Relaxed structures: P63/mcm Hf5Al3N(10-11) on P-62m SrAs(10-10)

2 cells of Hf5Al3N(10-11) on 3 of SrAs(10-10), with [1-210] along [1-210]; the film is strained by +4.7% and +2.9% in the plane and −2.3% along its normal. The learned potential PET-MAD placed the film on the substrate, for up to three pairs of terminations. DFT then relaxed up to 6 Å on each side of the interface, with the rest of the substrate held and the rest of the film rigid, and the same atoms of each slab alone.

The interface (36 Al, 72 As, 60 Hf, 12 N and 72 Sr atoms), relaxed in r2SCAN+rVV10:
252
Lattice="0 8.2628 0 -18.7266 0 0 0 0 53.76" pbc="T T F"
Sr -15.605 2.33 6.873
Sr -9.363 2.33 6.873
Sr -3.121 2.33 6.873
As -17.48 0.028 6.966
As -13.738 0.028 6.961
As -11.238 0.028 6.966
As -7.496 0.028 6.961
As -4.996 0.028 6.966
As -1.254 0.028 6.961
Sr -12.484 5.605 7.102
Sr -6.241 5.605 7.102
Sr 0.001 5.605 7.102
As -16.86 4.143 9.159
As -14.348 4.144 9.157
As -10.617 4.143 9.159
As -8.106 4.144 9.157
As -4.375 4.143 9.159
As -1.864 4.144 9.157
Sr -12.488 1.588 9.314
Sr -6.246 1.588 9.314
Sr -0.003 1.588 9.314
Sr -15.606 7.087 9.253
Sr -9.364 7.087 9.253
Sr -3.122 7.087 9.253
Sr -12.484 5.413 11.466
Sr -6.242 5.413 11.466
Sr 0 5.413 11.466
As -17.45 0 11.631
As -13.761 0 11.631
As -11.208 0 11.631
As -7.519 0 11.631
As -4.966 0 11.631
As -1.277 0 11.631
Sr -15.605 2.665 11.786
Sr -9.363 2.665 11.786
Sr -3.121 2.665 11.786
Sr -15.605 6.796 13.861
Sr -9.363 6.796 13.861
Sr -3.121 6.796 13.861
As -17.45 4.131 14.016
As -13.761 4.131 14.016
As -11.208 4.131 14.016
As -7.519 4.131 14.016
As -4.966 4.131 14.016
As -1.277 4.131 14.016
Sr -12.484 1.282 14.181
Sr -6.242 1.282 14.181
Sr 0 1.282 14.181
As -16.851 0 16.401
As -14.36 0 16.401
As -10.609 0 16.401
As -8.118 0 16.401
As -4.367 0 16.401
As -1.875 0 16.401
Sr -15.605 2.934 16.401
Sr -9.363 2.934 16.401
Sr -3.121 2.934 16.401
Sr -12.484 5.699 16.401
Sr -6.242 5.699 16.401
Sr 0 5.699 16.401
Sr -12.484 1.282 18.622
Sr -6.242 1.282 18.622
Sr 0 1.282 18.622
As -17.45 4.131 18.787
As -13.761 4.131 18.787
As -11.208 4.131 18.787
As -7.519 4.131 18.787
As -4.966 4.131 18.787
As -1.277 4.131 18.787
Sr -15.605 6.796 18.942
Sr -9.363 6.796 18.942
Sr -3.121 6.796 18.942
Sr -15.605 2.665 21.017
Sr -9.363 2.665 21.017
Sr -3.121 2.665 21.017
As -17.45 0 21.172
As -13.761 0 21.172
As -11.208 0 21.172
As -7.519 0 21.172
As -4.966 0 21.172
As -1.277 0 21.172
Sr -12.484 5.413 21.337
Sr -6.242 5.413 21.337
Sr 0 5.413 21.337
Sr -12.484 1.568 23.557
Sr -6.242 1.568 23.557
Sr 0 1.568 23.557
As -16.851 4.131 23.557
As -14.36 4.131 23.557
As -10.609 4.131 23.557
As -8.118 4.131 23.557
As -4.367 4.131 23.557
As -1.875 4.131 23.557
Sr -15.605 7.065 23.557
Sr -9.363 7.065 23.557
Sr -3.121 7.065 23.557
Sr -12.484 5.413 25.778
Sr -6.242 5.413 25.778
Sr 0 5.413 25.778
As -17.45 0 25.943
As -13.761 0 25.943
As -11.208 0 25.943
As -7.519 0 25.943
As -4.966 0 25.943
As -1.277 0 25.943
Sr -15.605 2.665 26.098
Sr -9.363 2.665 26.098
Sr -3.121 2.665 26.098
Sr -15.605 6.796 28.173
Sr -9.363 6.796 28.173
Sr -3.121 6.796 28.173
As -17.45 4.131 28.328
As -13.761 4.131 28.328
As -11.208 4.131 28.328
As -7.519 4.131 28.328
As -4.966 4.131 28.328
As -1.277 4.131 28.328
Sr -12.484 1.282 28.493
Sr -6.242 1.282 28.493
Sr 0 1.282 28.493
As -8.131 0.005 30.59
As -16.889 0.126 30.562
Sr -9.456 2.832 30.595
Sr -15.472 2.918 30.6
As -4.392 8.25 30.585
As -1.835 8.227 30.581
As -14.323 0.016 30.729
Sr -3.084 2.873 30.665
Sr -6.294 5.773 30.746
As -10.691 8.257 30.666
Sr -18.703 5.757 30.756
Sr -12.51 5.707 30.917
Sr -18.626 1.94 32.572
Sr -6.312 1.484 32.654
Sr -3.295 6.805 33.095
Sr -16.015 7.263 33.13
Sr -12.502 1.242 33.157
As -13.99 4.005 33.226
As -16.589 4.268 33.302
Sr -9.224 7.601 33.361
As -2.788 1.626 33.496
As -1.111 4.732 33.477
As -9.304 2.55 33.734
As -5.343 4.131 34.225
N -17.678 1.041 34.832
Hf -10.319 4.728 34.931
N -8.454 5.638 34.983
Hf -15.83 2.273 35.08
Hf -6.446 6.364 35.122
Hf -1.028 0.511 35.245
Hf -14.114 5.688 35.333
Hf -4.661 1.611 35.378
Al -2.155 3.192 35.454
Al -11.621 7.307 35.554
Al -7.356 0.729 35.906
Hf -7.541 3.69 35.911
Al -16.791 4.835 35.891
Hf -0.947 5.756 35.895
Al -12.921 3.093 36.005
Hf -10.458 1.67 36.079
Hf -16.89 7.849 36.248
Al -3.38 7.31 36.32
Hf -13.796 0.532 37.025
N -16.02 1.455 37.044
N -6.638 5.559 37.027
Hf -8.84 6.592 37.001
Hf -18.164 2.419 37.07
Hf -4.409 4.638 37.063
Hf -12.274 5.41 37.522
Hf -2.928 1.533 37.658
Al -9.768 3.892 37.7
Al -0.451 8 37.837
Al -5.781 2.213 37.909
Hf -15.018 3.319 37.968
Al -15.006 6.343 38.002
Hf -5.657 7.428 38.054
Al -1.673 4.036 38.214
Al -11.093 8.067 38.213
Hf -8.633 1.33 38.332
Hf -17.982 5.433 38.351
Hf -6.963 4.655 39.004
Hf -16.26 0.542 39.095
N -14.112 1.466 39.051
N -4.769 5.576 39.076
Hf -11.957 2.385 39.153
Hf -2.597 6.526 39.199
Hf -10.42 5.751 39.749
Hf -1.017 1.701 39.775
Al -17.234 3.172 39.801
Al -7.921 7.281 39.782
Al -3.892 0.662 40.105
Hf -3.863 3.761 40.13
Al -13.255 4.793 40.105
Hf -13.226 7.893 40.13
Hf -6.706 1.552 40.511
Al -9.159 3.144 40.479
Hf -16.07 5.684 40.511
Al -18.522 7.276 40.479
Hf -14.473 2.39 41.099
Hf -5.109 6.521 41.099
N -12.295 1.482 41.201
N -2.932 5.613 41.201
Hf -10.127 0.569 41.302
Hf -0.763 4.7 41.302
Hf -17.867 1.379 41.851
Al -6.072 3.946 41.919
Hf -8.504 5.51 41.851
Al -15.435 8.078 41.919
Hf -11.419 3.337 42.224
Hf -2.056 7.469 42.224
Al -1.962 2.288 42.343
Al -11.325 6.42 42.343
Al -16.725 3.938 42.603
Al -7.361 8.069 42.603
Hf -4.821 1.38 42.679
Hf -14.185 5.511 42.679
Hf -12.633 0.549 43.249
Hf -3.27 4.681 43.249
N -10.472 1.516 43.314
Hf -8.316 2.447 43.277
N -1.109 5.648 43.314
Hf -17.679 6.579 43.277
Hf -16.061 1.588 44.056
Al -13.588 3.117 44.126
Hf -6.698 5.72 44.056
Al -4.225 7.248 44.126
Al -0.225 0.749 44.363
Al -9.588 4.88 44.363
Hf -0.195 3.852 44.461
Hf -9.558 7.984 44.461
Al -5.483 3.156 44.789
Al -14.847 7.287 44.789
Hf -3.014 1.603 44.874
Hf -12.377 5.734 44.874
Hf -10.841 2.436 45.294
Hf -1.478 6.567 45.294
Hf -6.577 0.494 45.35
N -8.576 1.553 45.376
Hf -15.941 4.625 45.35
N -17.94 5.684 45.376
Hf -7.99 3.382 46.199
Al -2.465 4.002 46.179
Hf -17.354 7.513 46.199
Al -11.829 8.133 46.179
Hf -14.264 1.339 46.253
Hf -4.9 5.47 46.253
Al -17.27 2.171 46.493
Al -7.907 6.303 46.493
Al -13.227 3.877 46.76
Al -3.863 8.009 46.76
Hf -1.175 1.169 46.911
Hf -10.538 5.301 46.911

The strained slab of P63/mcm Hf5Al3N(10-11) alone (36 Al, 60 Hf and 12 N atoms), relaxed in r2SCAN+rVV10:
108
Lattice="0 8.2628 0 -18.7266 0 0 0 0 25.6" pbc="T T F"
N -17.754 1.237 6.816
N -8.391 5.368 6.816
Hf -1 0.751 6.902
Hf -10.363 4.882 6.902
Hf -15.956 2.309 7.024
Hf -6.593 6.44 7.025
Hf -4.933 1.804 7.297
Hf -14.297 5.935 7.297
Al -2.243 3.311 7.443
Al -11.607 7.442 7.443
Al -7.574 0.761 7.677
Al -16.938 4.893 7.676
Al -13.052 3.215 7.816
Al -3.689 7.347 7.816
Hf -10.504 1.827 7.913
Hf -1.141 5.958 7.913
Hf -7.598 3.742 7.996
Hf -16.961 7.873 7.996
Hf -13.91 0.604 8.925
N -16.101 1.544 8.925
Hf -18.273 2.528 8.869
Hf -4.547 4.735 8.925
N -6.737 5.676 8.925
Hf -8.909 6.66 8.869
Hf -3.002 1.397 9.359
Hf -12.365 5.529 9.359
Al -9.862 4.001 9.617
Al -0.498 8.132 9.617
Al -5.777 2.311 9.872
Hf -15.124 3.403 9.877
Al -15.14 6.443 9.872
Hf -5.76 7.534 9.877
Al -1.808 4.074 10.058
Al -11.172 8.206 10.058
Hf -8.71 1.427 10.164
Hf -18.072 5.559 10.163
Hf -16.397 0.618 10.922
N -14.22 1.567 10.912
Hf -7.034 4.75 10.922
N -4.857 5.698 10.913
Hf -12.052 2.497 10.996
Hf -2.688 6.628 10.996
Hf -1.178 1.748 11.605
Al -17.375 3.261 11.641
Hf -10.541 5.88 11.605
Al -8.012 7.393 11.641
Al -3.992 0.753 11.96
Hf -3.963 3.853 11.985
Al -13.355 4.885 11.96
Hf -13.327 7.984 11.985
Al -9.259 3.236 12.333
Al -18.623 7.367 12.333
Hf -6.807 1.644 12.366
Hf -16.17 5.775 12.366
Hf -14.573 2.481 12.953
Hf -5.21 6.613 12.953
N -12.396 1.573 13.055
N -3.032 5.705 13.055
Hf -10.227 0.661 13.156
Hf -0.864 4.792 13.156
Hf -17.967 1.47 13.705
Hf -8.604 5.602 13.705
Al -6.172 4.038 13.773
Al -15.536 8.169 13.773
Hf -11.52 3.429 14.078
Hf -2.156 7.56 14.078
Al -2.062 2.38 14.197
Al -11.425 6.511 14.197
Hf -4.922 1.472 14.533
Al -16.825 4.029 14.457
Hf -14.285 5.603 14.533
Al -7.462 8.161 14.457
Hf -12.733 0.641 15.103
Hf -8.416 2.539 15.132
Hf -3.37 4.773 15.103
Hf -17.779 6.671 15.132
N -10.572 1.608 15.168
N -1.209 5.739 15.168
Hf -16.162 1.68 15.91
Hf -6.799 5.811 15.91
Al -13.689 3.208 15.98
Al -4.325 7.34 15.98
Al -0.326 0.841 16.217
Al -9.689 4.972 16.217
Hf -0.295 3.944 16.315
Hf -9.659 8.075 16.315
Al -5.584 3.248 16.643
Al -14.947 7.379 16.643
Hf -3.114 1.695 16.729
Hf -12.477 5.826 16.729
Hf -10.941 2.528 17.148
Hf -1.578 6.659 17.148
Hf -6.678 0.585 17.205
N -8.677 1.644 17.23
Hf -16.041 4.717 17.205
N -18.04 5.776 17.23
Al -2.566 4.093 18.033
Al -11.929 8.225 18.033
Hf -14.364 1.43 18.108
Hf -8.091 3.473 18.053
Hf -5.001 5.562 18.108
Hf -17.454 7.605 18.053
Al -17.37 2.263 18.348
Al -8.007 6.394 18.348
Al -13.327 3.969 18.614
Al -3.964 8.1 18.614
Hf -1.275 1.261 18.765
Hf -10.638 5.393 18.765

The interface (36 Al, 72 As, 60 Hf, 12 N and 72 Sr atoms), relaxed in r2SCAN+rVV10:
252
Lattice="0 8.2628 0 -18.7266 0 0 0 0 53.76" pbc="T T F"
Sr -15.605 2.33 6.9
Sr -9.363 2.33 6.9
Sr -3.121 2.33 6.9
As -17.48 0.028 6.992
As -13.738 0.028 6.987
As -11.238 0.028 6.992
As -7.496 0.028 6.987
As -4.996 0.028 6.992
As -1.254 0.028 6.987
Sr -12.484 5.605 7.128
Sr -6.241 5.605 7.128
Sr 0.001 5.605 7.128
As -16.86 4.143 9.186
As -14.348 4.144 9.183
As -10.617 4.143 9.186
As -8.106 4.144 9.183
As -4.375 4.143 9.186
As -1.864 4.144 9.183
Sr -12.488 1.588 9.34
Sr -6.246 1.588 9.34
Sr -0.003 1.588 9.34
Sr -15.606 7.087 9.28
Sr -9.364 7.087 9.28
Sr -3.122 7.087 9.28
Sr -12.484 5.413 11.493
Sr -6.242 5.413 11.493
Sr 0 5.413 11.493
As -17.45 0 11.657
As -13.761 0 11.657
As -11.208 0 11.657
As -7.519 0 11.657
As -4.966 0 11.657
As -1.277 0 11.657
Sr -15.605 2.665 11.813
Sr -9.363 2.665 11.813
Sr -3.121 2.665 11.813
Sr -15.605 6.796 13.887
Sr -9.363 6.796 13.887
Sr -3.121 6.796 13.887
As -17.45 4.131 14.043
As -13.761 4.131 14.043
As -11.208 4.131 14.043
As -7.519 4.131 14.043
As -4.966 4.131 14.043
As -1.277 4.131 14.043
Sr -12.484 1.282 14.207
Sr -6.242 1.282 14.207
Sr 0 1.282 14.207
As -16.851 0 16.428
As -14.36 0 16.428
As -10.609 0 16.428
As -8.118 0 16.428
As -4.367 0 16.428
As -1.875 0 16.428
Sr -15.605 2.934 16.428
Sr -9.363 2.934 16.428
Sr -3.121 2.934 16.428
Sr -12.484 5.699 16.428
Sr -6.242 5.699 16.428
Sr 0 5.699 16.428
Sr -12.484 1.282 18.648
Sr -6.242 1.282 18.648
Sr 0 1.282 18.648
As -17.45 4.131 18.813
As -13.761 4.131 18.813
As -11.208 4.131 18.813
As -7.519 4.131 18.813
As -4.966 4.131 18.813
As -1.277 4.131 18.813
Sr -15.605 6.796 18.968
Sr -9.363 6.796 18.968
Sr -3.121 6.796 18.968
Sr -15.605 2.665 21.043
Sr -9.363 2.665 21.043
Sr -3.121 2.665 21.043
As -17.45 0 21.198
As -13.761 0 21.198
As -11.208 0 21.198
As -7.519 0 21.198
As -4.966 0 21.198
As -1.277 0 21.198
Sr -12.484 5.413 21.363
Sr -6.242 5.413 21.363
Sr 0 5.413 21.363
Sr -12.484 1.568 23.584
Sr -6.242 1.568 23.584
Sr 0 1.568 23.584
As -16.851 4.131 23.584
As -14.36 4.131 23.584
As -10.609 4.131 23.584
As -8.118 4.131 23.584
As -4.367 4.131 23.584
As -1.875 4.131 23.584
Sr -15.605 7.065 23.584
Sr -9.363 7.065 23.584
Sr -3.121 7.065 23.584
Sr -12.484 5.413 25.804
Sr -6.242 5.413 25.804
Sr 0 5.413 25.804
As -17.45 0 25.969
As -13.761 0 25.969
As -11.208 0 25.969
As -7.519 0 25.969
As -4.966 0 25.969
As -1.277 0 25.969
Sr -15.605 2.665 26.124
Sr -9.363 2.665 26.124
Sr -3.121 2.665 26.124
Sr -15.605 6.796 28.199
Sr -9.363 6.796 28.199
Sr -3.121 6.796 28.199
As -17.45 4.131 28.354
As -13.761 4.131 28.354
As -11.208 4.131 28.354
As -7.519 4.131 28.354
As -4.966 4.131 28.354
As -1.277 4.131 28.354
Sr -12.484 1.282 28.519
Sr -6.242 1.282 28.519
Sr 0 1.282 28.519
As -4.389 0.114 30.595
Sr -3.117 2.939 30.572
As -1.858 0.108 30.683
Sr -15.653 2.876 30.724
Sr -0.067 5.773 30.69
As -14.409 8.143 30.692
As -10.565 8.167 30.652
As -16.899 0.028 30.781
As -8.059 0.004 30.829
Sr -9.219 2.877 30.809
Sr -12.538 5.604 30.84
Sr -6.165 5.73 30.774
Sr -12.483 1.219 32.587
As -17.302 4.355 32.759
Sr -6.019 1.608 33.037
As -1.793 4.212 32.987
Sr -3.264 7.019 32.977
Sr -18.724 1.543 33.051
Sr -9.438 6.483 33.101
As -4.386 4.204 33.167
As -7.347 4.31 33.156
Sr -15.51 6.777 33.424
As -10.503 3.461 33.772
As -14.059 3.626 33.92
Hf -0.137 5.33 34.724
Hf -9.598 1.195 34.874
Al -16.393 3.926 35.03
Al -7.064 7.887 35.139
Hf -5.832 5.316 35.273
Al -12.204 2.418 35.442
Al -8.457 3.981 35.415
Hf -15.01 1.452 35.49
Hf -2.766 3.463 35.503
Al -17.498 8.25 35.724
Al -2.565 6.428 35.753
Hf -12.138 7.698 35.776
N -2.045 1.661 36.412
Hf -13.466 4.846 36.446
Hf -4.007 0.608 36.492
N -11.459 5.811 36.481
Hf -18.601 2.526 36.644
Hf -9.29 6.699 36.648
Hf -7.661 1.742 36.931
Hf -17.09 5.808 37.028
Al -5.157 3.215 37.082
Al -14.625 7.427 37.126
Al -1.115 4.958 37.419
Al -10.398 0.915 37.529
Hf -10.518 3.989 37.456
Hf -1.052 8.104 37.464
Al -6.481 7.336 37.632
Al -15.832 3.212 37.669
Hf -13.395 1.79 37.83
Hf -4.121 5.783 37.81
N -0.222 1.623 38.573
Hf -2.409 2.579 38.574
Hf -7.374 4.778 38.626
N -9.579 5.721 38.564
Hf -11.749 6.737 38.635
Hf -16.735 0.665 38.661
Hf -5.865 1.443 39.17
Hf -15.22 5.554 39.196
Al -12.688 4.065 39.289
Al -3.332 8.167 39.26
Al -8.71 2.373 39.502
Hf -17.975 3.463 39.632
Al -18.043 6.527 39.568
Hf -8.62 7.593 39.641
Al -4.641 4.033 39.924
Al -14.03 8.175 39.903
Hf -11.552 1.469 39.993
Hf -2.135 5.606 39.965
Hf -0.546 0.695 40.578
Hf -9.909 4.826 40.578
N -17.095 1.603 40.68
N -7.732 5.734 40.68
Hf -14.927 2.516 40.781
Hf -5.563 6.647 40.781
Hf -3.967 1.682 41.37
Al -1.508 3.27 41.398
Hf -13.33 5.814 41.37
Al -10.872 7.401 41.398
Hf -6.804 3.882 41.749
Hf -16.167 8.013 41.749
Al -6.782 0.784 41.774
Al -16.145 4.916 41.774
Hf -9.611 1.769 42.125
Al -12.155 3.263 42.074
Hf -0.248 5.901 42.125
Al -2.791 7.394 42.074
Hf -17.414 2.519 42.742
Hf -8.051 6.65 42.742
Hf -13.126 0.66 42.817
N -15.284 1.59 42.821
Hf -3.762 4.792 42.817
N -5.92 5.721 42.821
Hf -2.082 1.425 43.518
Hf -11.445 5.557 43.518
Al -8.948 4.084 43.672
Al -18.311 8.215 43.672
Al -4.989 2.333 43.889
Hf -14.388 3.437 43.861
Al -14.352 6.465 43.889
Hf -5.024 7.568 43.861
Al -0.919 4.013 44.117
Al -10.282 8.144 44.117
Hf -7.785 1.402 44.342
Hf -17.148 5.534 44.342
Hf -15.609 0.621 44.846
N -13.409 1.55 44.816
Hf -6.245 4.753 44.846
N -4.045 5.682 44.816
Hf -11.239 2.556 44.907
Hf -1.876 6.687 44.907
Hf -0.272 1.814 45.76
Hf -3.176 3.735 45.775
Hf -9.635 5.945 45.76
Hf -12.54 7.867 45.775
Al -16.491 3.22 45.925
Al -7.128 7.351 45.925
Al -3.234 0.788 46.059
Al -12.597 4.919 46.059
Al -8.503 3.318 46.295
Al -17.866 7.45 46.295
Hf -5.891 1.819 46.441
Hf -15.255 5.951 46.441
Hf -13.584 2.305 46.724
Hf -4.221 6.437 46.724
Hf -9.76 0.729 46.831
Hf -0.396 4.86 46.831
N -11.732 1.29 46.898
N -2.369 5.421 46.898

The strained slab of P63/mcm Hf5Al3N(10-11) alone (36 Al, 60 Hf and 12 N atoms), relaxed in r2SCAN+rVV10:
108
Lattice="0 8.2628 0 -18.7266 0 0 0 0 25.6" pbc="T T F"
Hf -9.589 1.278 6.828
Hf -0.226 5.409 6.828
Al -16.298 3.899 6.944
Al -6.935 8.031 6.944
Al -12.213 2.328 7.191
Al -2.85 6.459 7.191
Hf -15.226 1.367 7.484
Al -8.36 4.095 7.485
Hf -5.862 5.498 7.484
Al -17.723 8.226 7.485
Hf -2.715 3.551 7.609
Hf -12.078 7.683 7.609
N -2.086 1.681 8.328
N -11.45 5.812 8.328
Hf -4.085 0.649 8.392
Hf -13.448 4.781 8.392
Hf -18.607 2.524 8.471
Hf -9.243 6.656 8.471
Hf -7.641 1.767 8.796
Hf -17.004 5.898 8.796
Al -5.152 3.269 9.037
Al -14.515 7.4 9.037
Hf -10.525 3.972 9.276
Hf -1.162 8.104 9.276
Al -10.402 0.884 9.412
Al -1.038 5.016 9.412
Al -15.852 3.241 9.541
Al -6.489 7.372 9.541
Hf -13.39 1.746 9.646
Hf -4.027 5.878 9.646
N -0.221 1.613 10.421
N -9.584 5.745 10.421
Hf -16.761 0.677 10.48
Hf -2.368 2.588 10.484
Hf -7.398 4.808 10.48
Hf -11.731 6.719 10.484
Hf -5.894 1.434 11.056
Al -12.714 4.061 11.131
Hf -15.257 5.566 11.056
Al -3.351 8.193 11.131
Al -8.727 2.386 11.377
Al -18.09 6.517 11.377
Hf -17.986 3.466 11.52
Hf -8.623 7.597 11.52
Al -4.666 4.048 11.774
Al -14.029 8.179 11.774
Hf -11.547 1.489 11.864
Hf -2.183 5.62 11.864
Hf -0.555 0.704 12.445
Hf -9.918 4.835 12.445
N -17.104 1.612 12.547
N -7.74 5.743 12.547
Hf -14.935 2.525 12.649
Hf -5.572 6.656 12.649
Hf -3.975 1.691 13.237
Hf -13.339 5.822 13.237
Al -1.517 3.279 13.265
Al -10.88 7.41 13.265
Al -6.791 0.793 13.641
Hf -6.812 3.891 13.616
Al -16.154 4.925 13.641
Hf -16.176 8.022 13.616
Al -12.163 3.272 13.941
Al -2.8 7.403 13.941
Hf -9.62 1.778 13.992
Hf -0.257 5.909 13.992
Hf -17.423 2.527 14.609
Hf -8.06 6.659 14.609
Hf -13.134 0.669 14.684
N -15.293 1.599 14.688
Hf -3.771 4.801 14.684
N -5.929 5.73 14.688
Hf -2.091 1.434 15.385
Hf -11.454 5.565 15.385
Al -8.957 4.092 15.539
Al -18.32 8.224 15.539
Hf -14.396 3.446 15.728
Hf -5.033 7.577 15.728
Al -4.997 2.342 15.756
Al -14.361 6.473 15.756
Al -0.927 4.021 15.984
Al -10.291 8.153 15.984
Hf -7.794 1.411 16.209
Hf -17.157 5.542 16.209
Hf -15.618 0.63 16.713
N -13.417 1.559 16.683
Hf -6.254 4.761 16.713
N -4.054 5.691 16.683
Hf -11.248 2.565 16.774
Hf -1.885 6.696 16.774
Hf -0.281 1.823 17.628
Hf -3.185 3.744 17.643
Hf -9.644 5.954 17.628
Hf -12.549 7.876 17.643
Al -16.5 3.229 17.793
Al -7.136 7.36 17.793
Al -3.243 0.797 17.926
Al -12.606 4.928 17.926
Al -8.512 3.327 18.162
Al -17.875 7.459 18.162
Hf -5.9 1.828 18.308
Hf -15.263 5.96 18.308
Hf -13.593 2.314 18.592
Hf -4.23 6.445 18.592
Hf -9.768 0.738 18.699
Hf -0.405 4.869 18.699
N -11.741 1.298 18.765
N -2.378 5.43 18.765
